Relaxed structures: Cmcm Hf3AlN(001) on R-3m RbSmSe2(10-14)

9 cells of Hf3AlN(001) on 4 of RbSmSe2(10-14), with [2-10] along [4-40-1]; the film is strained by −1.2% and −3.5% in the plane and +1.9% along its normal. The learned potential PET-MAD placed the film on the substrate, for up to three pairs of terminations. DFT then relaxed up to 6 Å on each side of the interface, with the rest of the substrate held and the rest of the film rigid, and the same atoms of each slab alone.

The interface (27 Al, 81 Hf, 27 N, 24 Rb, 48 Se and 24 Sm atoms), relaxed in r2SCAN+rVV10:
231
Lattice="8.578 9.3315 0 -8.578 9.3315 0 0 0 43.2" pbc="T T F"
Se 0.001 2.338 6.567
Rb -6.429 8.867 6.592
Rb -2.14 8.867 6.592
Rb 2.149 8.867 6.592
Rb 6.438 8.867 6.592
Se -4.288 11.67 6.567
Se 0.001 11.67 6.567
Se 4.29 11.67 6.567
Sm -2.146 4.131 7.035
Sm 2.143 4.131 7.035
Se -4.29 6.13 7.01
Se -0.001 6.13 7.01
Se 4.288 6.13 7.01
Sm -2.146 13.463 7.035
Sm 2.143 13.463 7.035
Se -0.001 15.461 7.01
Se -2.145 4.208 9.78
Se 2.143 4.208 9.78
Se -2.146 13.539 9.78
Se 2.143 13.539 9.78
Rb -0.001 1.467 9.854
Sm -4.291 6.205 9.88
Sm -0.002 6.205 9.88
Sm 4.287 6.205 9.88
Rb -4.29 10.798 9.854
Rb -0.001 10.798 9.854
Rb 4.288 10.798 9.854
Sm -0.002 15.536 9.88
Se -6.436 8.131 10.092
Se -2.147 8.131 10.092
Se 2.142 8.131 10.092
Se 6.431 8.131 10.092
Se -4.289 6.077 12.774
Se 0 6.077 12.774
Se 4.289 6.077 12.774
Se 0 15.408 12.774
Rb -2.144 3.417 12.979
Rb 2.144 3.417 12.979
Sm -6.433 8.083 12.979
Sm -2.144 8.083 12.979
Sm 2.144 8.083 12.979
Sm 6.434 8.083 12.979
Rb -2.144 12.749 12.979
Rb 2.144 12.749 12.979
Se 0 0.758 13.183
Se -4.289 10.089 13.183
Se 0 10.089 13.183
Se 4.289 10.089 13.183
Se -6.433 8.048 15.922
Se -2.144 8.048 15.922
Se 2.144 8.048 15.922
Se 6.433 8.048 15.922
Sm 0 0.723 16.127
Rb -4.289 5.389 16.127
Rb 0 5.389 16.127
Rb 4.289 5.389 16.127
Sm -4.289 10.054 16.127
Sm 0 10.055 16.127
Sm 4.289 10.055 16.127
Rb 0 14.72 16.127
Se -2.144 2.729 16.331
Se 2.144 2.729 16.331
Se -2.144 12.061 16.331
Se 2.144 12.061 16.331
Se -0.08 0.615 19.016
Se 4.199 10.039 18.999
Se -4.232 9.934 19.058
Se 0.128 10.045 19.058
Sm 2.161 12.148 19.133
Sm 2.15 2.544 19.234
Sm -2.205 2.655 19.224
Rb 2.124 7.184 19.233
Rb 6.385 7.225 19.172
Se -0.02 4.562 19.29
Rb -2.01 7.38 19.322
Sm -2.115 12.004 19.288
Rb -6.471 7.374 19.399
Se -4.327 13.874 19.471
Se -4.269 4.765 19.6
Se 0.038 14.013 19.575
Rb 3.989 8.935 21.941
Sm -0.038 4.246 22.111
Se 2.01 2.223 22.187
Rb 8.105 9.15 22.204
Se 6.243 11.74 22.179
Se -1.987 11.751 22.157
Rb 0.627 9.695 22.284
Rb -4.091 9.179 22.358
Se -2.473 15.789 22.395
Sm -4.445 13.633 22.452
Sm -3.71 4.761 22.554
Se 1.988 6.23 22.622
Sm -0.206 14.011 22.669
Se -1.622 6.786 23.121
Se 2.364 12.619 23.101
Se 1.689 16.257 23.058
Hf 1.255 2.446 24.907
Hf -1.72 11.738 24.857
Hf 0.305 5.54 24.967
Hf -6.444 8.705 25.04
Hf 4.086 11.634 24.958
Hf 3.06 14.899 24.967
Hf -2.57 14.953 24.987
N -3.656 4.348 25.07
Hf -0.775 8.631 25.051
Hf 5.053 8.617 25.096
N -0.792 13.729 25.092
N 0.124 10.546 25.237
N 2.121 4.342 25.306
N -4.622 7.561 25.323
N 1.069 7.583 25.32
N -5.527 10.599 25.344
N 5.91 10.552 25.31
N 6.899 7.57 25.362
Hf -1.756 3.219 25.461
Hf 2.956 6.372 25.496
Hf -2.802 6.345 25.637
Hf 1.029 12.536 25.619
Hf -4.622 12.572 25.747
Hf 0.142 15.704 25.725
Hf 2.006 9.446 25.761
Hf 7.771 9.492 25.812
Hf -3.72 9.469 25.854
Al -0.045 2.159 27.532
Al -1.016 5.119 27.483
Al 4.711 5.228 27.545
Al 3.786 8.229 27.548
Al 2.82 11.428 27.523
Hf -1.171 13.624 27.509
Hf 4.567 13.588 27.493
Al 1.874 14.443 27.52
Hf 1.701 4.317 27.566
Hf -5.02 7.337 27.588
Hf 0.72 7.335 27.575
Hf 6.469 7.384 27.606
Al -1.924 8.246 27.561
Hf -5.985 10.508 27.608
Hf -0.251 10.489 27.57
Hf 5.479 10.492 27.582
Al -2.856 11.435 27.576
Al 0.948 17.62 27.582
Hf -2.703 6.344 29.435
Hf -3.652 9.469 29.432
Hf 2.069 9.47 29.428
Hf 7.792 9.486 29.433
Hf -4.606 12.594 29.445
Hf 0.169 15.683 29.441
Hf -1.76 3.255 29.473
Hf 3.012 6.363 29.486
Hf 1.105 12.577 29.454
N -3.594 4.399 29.808
N 2.125 4.399 29.808
N -4.547 7.509 29.808
N 1.172 7.509 29.808
N 6.891 7.509 29.808
N -5.5 10.619 29.808
N 0.219 10.62 29.808
N 5.938 10.619 29.808
N -0.734 13.73 29.808
Hf 1.232 2.436 30.152
Hf 0.279 5.546 30.152
Hf -6.393 8.657 30.152
Hf -0.675 8.657 30.152
Hf 5.044 8.657 30.152
Hf -1.628 11.767 30.152
Hf 4.091 11.767 30.152
Hf -2.581 14.878 30.152
Hf 3.138 14.878 30.152
Al 0.45 0.503 32.047
Al -0.503 3.614 32.047
Al -1.456 6.724 32.047
Al 4.262 6.724 32.047
Al -2.41 9.835 32.047
Al 3.309 9.835 32.047
Al -3.363 12.945 32.047
Al 2.356 12.945 32.047
Al 1.403 16.055 32.047
Hf -3.179 4.52 32.055
Hf 2.539 4.52 32.055
Hf -4.132 7.63 32.055
Hf 1.586 7.63 32.055
Hf -5.085 10.741 32.055
Hf 0.633 10.741 32.055
Hf 6.352 10.741 32.055
Hf -0.32 13.851 32.055
Hf -1.273 16.962 32.055
Hf 1.22 2.43 33.95
Hf 0.267 5.541 33.95
Hf -6.405 8.651 33.95
Hf -0.686 8.651 33.95
Hf 5.033 8.651 33.95
Hf -1.639 11.762 33.95
Hf 4.08 11.762 33.95
Hf -2.592 14.872 33.95
Hf 3.126 14.872 33.95
N -3.604 4.397 34.261
N 2.115 4.397 34.261
N -4.557 7.507 34.261
N 1.162 7.507 34.261
N 6.88 7.507 34.261
N -5.51 10.617 34.261
N 0.209 10.617 34.261
N 5.927 10.617 34.261
N -0.744 13.728 34.261
Hf -1.748 3.254 34.661
Hf -2.701 6.364 34.661
Hf 3.017 6.364 34.661
Hf -3.655 9.475 34.661
Hf 2.064 9.475 34.661
Hf 7.783 9.475 34.661
Hf -4.608 12.585 34.661
Hf 1.111 12.585 34.661
Hf 0.158 15.696 34.661
Hf 1.647 4.266 36.419
Hf -5.024 7.376 36.419
Hf 0.694 7.376 36.419
Hf 6.413 7.376 36.419
Hf -5.977 10.487 36.419
Hf -0.259 10.487 36.419
Hf 5.46 10.487 36.419
Hf -1.212 13.597 36.419
Hf 4.507 13.597 36.419
Al -0.12 2.036 36.717
Al -1.073 5.146 36.717
Al 4.646 5.146 36.717
Al -2.026 8.257 36.717
Al 3.693 8.257 36.717
Al -2.979 11.367 36.717
Al 2.74 11.367 36.717
Al 1.787 14.478 36.717
Al 0.834 17.588 36.717

The strained slab of Cmcm Hf3AlN(001) alone (27 Al, 81 Hf and 27 N atoms), relaxed in r2SCAN+rVV10:
135
Lattice="8.578 9.3315 0 -8.578 9.3315 0 0 0 25.6" pbc="T T F"
Hf 1.17 2.386 6.941
Hf 0.216 5.497 6.941
Hf -6.455 8.607 6.941
Hf -0.737 8.607 6.942
Hf 4.982 8.607 6.942
Hf -1.69 11.718 6.941
Hf 4.029 11.718 6.941
Hf -2.643 14.828 6.941
Hf 3.076 14.828 6.942
N -3.676 4.347 7.138
N 2.043 4.347 7.138
N -4.629 7.458 7.137
N 1.09 7.458 7.137
N 6.808 7.458 7.138
N -5.582 10.568 7.138
N 0.137 10.568 7.138
N 5.855 10.568 7.138
N -0.816 13.679 7.138
Hf -1.809 3.21 7.601
Hf -2.762 6.321 7.601
Hf 2.957 6.321 7.601
Hf -3.715 9.431 7.601
Hf 2.004 9.431 7.601
Hf 7.722 9.431 7.601
Hf -4.668 12.542 7.601
Hf 1.05 12.542 7.601
Hf 0.097 15.652 7.601
Al -0.046 2.036 9.469
Hf 1.671 4.243 9.489
Al -0.999 5.147 9.469
Al 4.719 5.147 9.469
Hf -5.001 7.353 9.489
Hf 0.717 7.353 9.489
Hf 6.436 7.353 9.489
Al -1.952 8.257 9.469
Al 3.766 8.257 9.469
Hf -5.954 10.464 9.489
Hf -0.236 10.464 9.489
Hf 5.483 10.464 9.489
Al -2.906 11.368 9.469
Al 2.813 11.367 9.469
Hf -1.189 13.574 9.489
Hf 4.53 13.574 9.489
Al 1.86 14.478 9.469
Al 0.907 17.588 9.469
Hf -1.754 3.224 11.38
Hf -2.707 6.335 11.38
Hf 3.012 6.335 11.38
Hf -3.66 9.445 11.38
Hf 2.059 9.445 11.38
Hf 7.777 9.445 11.38
Hf -4.613 12.556 11.38
Hf 1.106 12.556 11.38
Hf 0.152 15.666 11.38
N -3.6 4.372 11.73
N 2.118 4.372 11.73
N -4.553 7.483 11.73
N 1.165 7.483 11.73
N -5.506 10.593 11.73
N 0.212 10.594 11.73
N 5.931 10.594 11.73
N -0.741 13.704 11.73
N -1.694 16.814 11.73
Hf 1.225 2.41 12.074
Hf 0.272 5.52 12.074
Hf -6.4 8.631 12.074
Hf -0.681 8.631 12.074
Hf 5.037 8.631 12.074
Hf -1.634 11.741 12.074
Hf 4.084 11.741 12.074
Hf -2.588 14.852 12.074
Hf 3.131 14.852 12.074
Al -0.51 3.587 13.969
Hf -3.186 4.494 13.976
Hf 2.533 4.494 13.976
Al -1.463 6.698 13.969
Al 4.255 6.698 13.969
Hf -4.139 7.604 13.976
Hf 1.58 7.604 13.976
Al -8.135 9.808 13.969
Al -2.416 9.809 13.969
Al 3.302 9.809 13.969
Hf -5.092 10.715 13.976
Hf 0.626 10.715 13.976
Hf 6.345 10.715 13.976
Al -3.369 12.919 13.969
Al 2.349 12.919 13.969
Hf -0.327 13.825 13.976
Al 1.396 16.029 13.969
Hf -1.28 16.936 13.976
Hf 1.213 2.404 15.871
Hf 0.26 5.515 15.871
Hf -6.411 8.625 15.871
Hf -0.693 8.625 15.871
Hf 5.026 8.625 15.871
Hf -1.646 11.736 15.871
Hf 4.073 11.736 15.871
Hf -2.599 14.846 15.871
Hf 3.12 14.846 15.871
N -3.611 4.371 16.183
N 2.108 4.371 16.183
N -4.564 7.481 16.183
N 1.155 7.481 16.183
N 6.874 7.481 16.183
N -5.517 10.591 16.183
N 0.202 10.591 16.183
N 5.921 10.591 16.183
N -0.751 13.702 16.183
Hf -1.755 3.228 16.583
Hf -2.708 6.338 16.583
Hf 3.01 6.338 16.583
Hf -3.661 9.449 16.583
Hf 2.057 9.449 16.583
Hf 7.776 9.449 16.583
Hf -4.614 12.559 16.583
Hf 1.104 12.559 16.583
Hf 0.151 15.67 16.583
Hf 1.641 4.24 18.34
Hf -5.031 7.35 18.34
Hf 0.688 7.35 18.34
Hf 6.406 7.35 18.34
Hf -5.984 10.461 18.34
Hf -0.266 10.461 18.34
Hf 5.453 10.461 18.34
Hf -1.219 13.571 18.34
Hf 4.5 13.571 18.34
Al -0.126 2.01 18.638
Al -1.079 5.12 18.638
Al 4.639 5.12 18.638
Al -2.033 8.231 18.638
Al 3.686 8.231 18.638
Al -2.986 11.341 18.638
Al 2.733 11.341 18.638
Al 1.78 14.452 18.638
Al 0.827 17.562 18.638

The interface (27 Al, 81 Hf, 27 N, 24 Rb, 48 Se and 24 Sm atoms), relaxed in r2SCAN+rVV10:
231
Lattice="8.578 9.3315 0 -8.578 9.3315 0 0 0 43.2" pbc="T T F"
Se 0.001 2.338 6.56
Rb -6.429 8.867 6.585
Rb -2.14 8.867 6.585
Rb 2.149 8.867 6.585
Rb 6.438 8.867 6.585
Se -4.288 11.67 6.56
Se 0.001 11.67 6.56
Se 4.29 11.67 6.56
Sm -2.146 4.131 7.028
Sm 2.143 4.131 7.028
Se -4.29 6.13 7.003
Se -0.001 6.13 7.003
Se 4.288 6.13 7.003
Sm -2.146 13.463 7.028
Sm 2.143 13.463 7.028
Se -0.001 15.461 7.003
Rb -0.001 1.467 9.847
Se -2.145 4.208 9.774
Se 2.143 4.208 9.774
Rb -4.29 10.798 9.847
Rb -0.001 10.798 9.847
Rb 4.288 10.798 9.847
Se -2.146 13.539 9.774
Se 2.143 13.539 9.774
Sm -4.291 6.205 9.873
Sm -0.002 6.205 9.873
Sm 4.287 6.205 9.873
Sm -0.002 15.536 9.873
Se -6.436 8.131 10.085
Se -2.147 8.131 10.085
Se 2.142 8.131 10.085
Se 6.431 8.131 10.085
Se -4.289 6.077 12.767
Se 0 6.077 12.767
Se 4.289 6.077 12.767
Se 0 15.408 12.767
Rb -2.144 3.417 12.972
Rb 2.144 3.417 12.972
Sm -6.433 8.083 12.972
Sm -2.144 8.083 12.972
Sm 2.144 8.083 12.972
Sm 6.434 8.083 12.972
Rb -2.144 12.749 12.972
Rb 2.144 12.749 12.972
Se 0 0.758 13.176
Se -4.289 10.089 13.176
Se 0 10.089 13.176
Se 4.289 10.089 13.176
Se -6.433 8.048 15.915
Se -2.144 8.048 15.915
Se 2.144 8.048 15.915
Se 6.433 8.048 15.915
Sm 0 0.723 16.12
Rb -4.289 5.389 16.12
Rb 0 5.389 16.12
Rb 4.289 5.389 16.12
Sm -4.289 10.054 16.12
Sm 0 10.055 16.12
Sm 4.289 10.055 16.12
Rb 0 14.72 16.12
Se -2.144 2.729 16.324
Se 2.144 2.729 16.324
Se -2.144 12.061 16.324
Se 2.144 12.061 16.324
Se -0.013 9.932 18.977
Se -4.342 9.966 18.98
Se 4.358 9.988 19.016
Se 0.066 0.706 19.059
Rb -6.48 7.23 19.244
Sm -2.202 11.943 19.181
Sm 2.151 11.874 19.219
Sm -2.066 2.709 19.324
Sm 2.189 2.774 19.341
Rb -2.205 7.251 19.257
Rb 2.208 7.314 19.305
Rb 6.547 7.337 19.287
Se 0 13.879 19.356
Se 4.253 13.912 19.477
Se -4.194 14.069 19.521
Se 0.036 4.729 19.6
Rb -0.175 8.893 22.011
Rb -4.516 9.01 22.027
Se -2.284 11.614 22.039
Rb 4.54 9.195 22.117
Sm -0.086 13.426 22.163
Se -2.011 2.545 22.293
Rb -8.284 9.469 22.263
Se 2.015 11.529 22.335
Se -6.107 11.966 22.279
Sm 4.107 13.688 22.384
Sm -4 13.896 22.503
Se 1.829 15.513 22.644
Sm 0.042 4.624 22.689
Se -2.437 6.44 22.787
Se 2.474 6.651 22.796
Se -1.659 15.973 23.065
Al -5.713 6.274 25.035
Al -1.75 12.381 24.963
Al 5.572 6.382 25.131
Hf -1.95 2.266 25.165
Al 0.964 3.138 25.157
Al -0.072 6.463 25.233
Al -6.521 9.201 25.205
Al -0.801 9.349 25.249
Hf -4.921 11.506 25.187
Hf 1.026 11.582 25.185
Al 3.946 12.524 25.246
Hf -0.096 14.726 25.234
Hf 2.606 5.436 25.279
Hf -2.919 5.461 25.302
Hf 1.905 8.455 25.275
Al 4.88 9.384 25.292
Hf -3.802 8.437 25.362
Hf 7.501 8.476 25.355
Hf -3.518 13.651 26.921
Hf 0.3 1.228 27.059
Hf -0.667 4.369 27.071
Hf -2.579 10.585 27.06
Hf 3.154 10.579 27.135
Hf 2.179 13.682 27.112
Hf -1.635 7.477 27.244
Hf 4.092 7.459 27.161
Hf 1.228 16.756 27.153
N -4.448 11.711 27.403
N 0.305 14.799 27.444
N -1.556 2.392 27.453
N -2.517 5.488 27.525
N 3.196 5.474 27.462
N -3.481 8.619 27.52
N 2.252 8.607 27.487
N 1.298 11.707 27.45
N -0.622 17.925 27.492
Hf -1.544 15.945 27.74
Hf 2.309 3.52 27.776
Hf -4.378 6.629 27.823
Hf 1.353 6.643 27.828
Hf -5.314 9.75 27.819
Hf 0.427 9.754 27.83
Hf -0.553 12.831 27.751
Hf 5.194 12.864 27.824
Hf 6.144 9.784 27.855
Hf -1.13 2.511 29.715
Al 0.576 4.694 29.699
Hf -2.083 5.613 29.731
Hf 3.626 5.597 29.693
Al -6.116 7.813 29.714
Al -0.381 7.831 29.734
Al 5.341 7.81 29.711
Hf -3.058 8.737 29.729
Hf 2.678 8.73 29.726
Al -7.059 10.932 29.694
Al -1.346 10.941 29.69
Al 4.372 10.943 29.715
Hf -4.015 11.836 29.69
Hf 1.703 11.837 29.712
Al -2.292 14.018 29.663
Al 3.415 14.027 29.709
Hf 0.735 14.929 29.699
Hf -0.191 18.045 29.706
Hf 2.289 3.523 31.618
Hf -4.383 6.633 31.618
Hf 1.335 6.633 31.618
Hf -5.336 9.744 31.618
Hf 0.382 9.744 31.618
Hf 6.101 9.744 31.618
Hf -0.571 12.854 31.618
Hf 5.148 12.854 31.618
Hf -1.524 15.965 31.618
N -1.583 2.375 31.958
N -2.537 5.485 31.958
N 3.182 5.485 31.958
N -3.49 8.596 31.958
N 2.229 8.596 31.958
N -4.443 11.706 31.958
N 1.276 11.706 31.958
N 0.323 14.817 31.958
N -0.63 17.927 31.958
Hf 0.269 1.233 32.288
Hf -0.684 4.344 32.288
Hf -1.637 7.454 32.288
Hf 4.082 7.454 32.288
Hf -2.59 10.565 32.288
Hf 3.129 10.565 32.288
Hf -3.543 13.675 32.288
Hf 2.175 13.675 32.288
Hf 1.222 16.786 32.288
Hf -1.994 2.259 34.199
Al 1.021 3.155 34.214
Hf -2.947 5.369 34.199
Hf 2.771 5.369 34.199
Al -5.651 6.266 34.214
Al 0.068 6.266 34.214
Hf -3.9 8.48 34.199
Hf 1.818 8.48 34.199
Hf 7.537 8.48 34.199
Al -6.604 9.376 34.214
Al -0.885 9.376 34.214
Al 4.833 9.376 34.214
Hf -4.854 11.59 34.199
Hf 0.865 11.59 34.199
Al -1.838 12.487 34.214
Al 3.88 12.487 34.214
Hf -0.088 14.701 34.199
Al -2.791 15.597 34.214
Hf 0.24 1.223 36.118
Hf -0.713 4.333 36.118
Hf -1.666 7.444 36.118
Hf 4.053 7.444 36.118
Hf -2.619 10.554 36.118
Hf 3.099 10.554 36.118
Hf -3.572 13.665 36.118
Hf 2.146 13.665 36.118
Hf 1.193 16.775 36.118
N -1.642 2.361 36.56
N -2.595 5.472 36.56
N 3.124 5.472 36.56
N -3.548 8.582 36.56
N 2.171 8.582 36.56
N 7.889 8.582 36.56
N -4.501 11.693 36.56
N 1.218 11.693 36.56
N 0.264 14.803 36.56
Hf 2.269 3.516 36.725
Hf -4.402 6.627 36.725
Hf 1.316 6.627 36.725
Hf -5.356 9.737 36.725
Hf 0.363 9.737 36.725
Hf 6.082 9.737 36.725
Hf -0.59 12.848 36.725
Hf 5.129 12.848 36.725
Hf -1.543 15.958 36.725

The strained slab of Cmcm Hf3AlN(001) alone (27 Al, 81 Hf and 27 N atoms), relaxed in r2SCAN+rVV10:
135
Lattice="8.578 9.3315 0 -8.578 9.3315 0 0 0 25.6" pbc="T T F"
Al 1.069 3.115 6.98
Al -5.603 6.225 6.98
Al 0.116 6.224 6.98
Al -6.556 9.335 6.98
Al -0.837 9.335 6.98
Al 4.881 9.335 6.98
Al -1.79 12.446 6.98
Al 3.929 12.445 6.98
Al -2.743 15.556 6.98
Hf -1.946 2.227 7.25
Hf -2.899 5.338 7.25
Hf 2.819 5.338 7.25
Hf -3.852 8.448 7.25
Hf 1.866 8.448 7.25
Hf 7.585 8.448 7.25
Hf -4.805 11.558 7.25
Hf 0.913 11.559 7.25
Hf -0.04 14.669 7.25
Hf 0.346 1.209 9.008
Hf -0.607 4.32 9.008
Hf -1.56 7.43 9.008
Hf 4.159 7.43 9.008
Hf -2.513 10.541 9.008
Hf 3.205 10.541 9.008
Hf -3.466 13.651 9.008
Hf 2.252 13.651 9.008
Hf 1.299 16.762 9.008
N -1.52 2.349 9.4
N -2.473 5.46 9.4
N 3.246 5.46 9.4
N -3.426 8.57 9.4
N 2.293 8.57 9.4
N -4.379 11.681 9.4
N 1.339 11.681 9.4
N 0.386 14.791 9.4
N -0.567 17.902 9.4
Hf 2.358 3.496 9.741
Hf -4.314 6.607 9.741
Hf 1.405 6.607 9.741
Hf -5.267 9.717 9.741
Hf 0.451 9.717 9.741
Hf 6.17 9.717 9.741
Hf -0.502 12.828 9.74
Hf 5.217 12.828 9.741
Hf -1.455 15.938 9.741
Hf -1.093 2.473 11.624
Al 0.612 4.675 11.623
Hf -2.046 5.583 11.624
Hf 3.673 5.583 11.624
Al -6.059 7.785 11.623
Al -0.341 7.785 11.623
Al 5.378 7.785 11.623
Hf -2.999 8.694 11.624
Hf 2.72 8.694 11.624
Al -7.013 10.896 11.623
Al -1.294 10.896 11.623
Al 4.425 10.896 11.623
Hf -3.952 11.804 11.624
Hf 1.767 11.804 11.624
Al -2.247 14.006 11.623
Al 3.472 14.007 11.623
Hf 0.814 14.915 11.624
Hf -0.139 18.025 11.624
Hf 2.343 3.493 13.533
Hf -4.329 6.604 13.533
Hf 1.39 6.604 13.533
Hf -5.282 9.714 13.533
Hf 0.437 9.714 13.533
Hf 6.156 9.714 13.533
Hf -0.516 12.825 13.533
Hf 5.203 12.825 13.533
Hf -1.469 15.935 13.533
N -1.529 2.345 13.873
N -2.482 5.456 13.873
N 3.237 5.456 13.873
N -3.435 8.566 13.873
N 2.284 8.566 13.873
N -4.388 11.677 13.873
N 1.331 11.677 13.873
N 0.377 14.787 13.873
N -0.576 17.898 13.873
Hf 0.324 1.204 14.202
Hf -0.629 4.314 14.202
Hf -1.582 7.425 14.202
Hf 4.136 7.425 14.202
Hf -2.535 10.536 14.202
Hf 3.183 10.536 14.202
Hf -3.488 13.646 14.202
Hf 2.23 13.646 14.202
Hf 1.277 16.756 14.202
Hf -1.939 2.229 16.113
Al 1.076 3.126 16.129
Hf -2.893 5.34 16.113
Hf 2.826 5.34 16.113
Al -5.596 6.236 16.129
Al 0.123 6.237 16.129
Hf -3.846 8.45 16.113
Hf 1.873 8.45 16.113
Hf 7.592 8.45 16.113
Al -6.549 9.347 16.129
Al -0.83 9.347 16.129
Al 4.888 9.347 16.129
Hf -4.799 11.561 16.113
Hf 0.92 11.561 16.113
Al -1.784 12.457 16.129
Al 3.935 12.457 16.129
Hf -0.033 14.671 16.113
Al -2.737 15.568 16.129
Hf 0.295 1.193 18.033
Hf -0.658 4.304 18.033
Hf -1.611 7.414 18.033
Hf 4.107 7.414 18.033
Hf -2.565 10.525 18.033
Hf 3.154 10.525 18.033
Hf -3.518 13.635 18.033
Hf 2.201 13.635 18.033
Hf 1.248 16.746 18.033
N -1.587 2.332 18.474
N -2.54 5.442 18.474
N 3.178 5.442 18.474
N -3.493 8.553 18.474
N 2.225 8.553 18.474
N -4.447 11.663 18.474
N 1.272 11.663 18.474
N 0.319 14.774 18.474
N -0.634 17.884 18.474
Hf 2.324 3.487 18.64
Hf -4.348 6.597 18.64
Hf 1.371 6.598 18.64
Hf -5.301 9.708 18.64
Hf 0.418 9.708 18.64
Hf 6.136 9.708 18.64
Hf -0.535 12.818 18.64
Hf 5.183 12.818 18.64
Hf -1.488 15.929 18.64
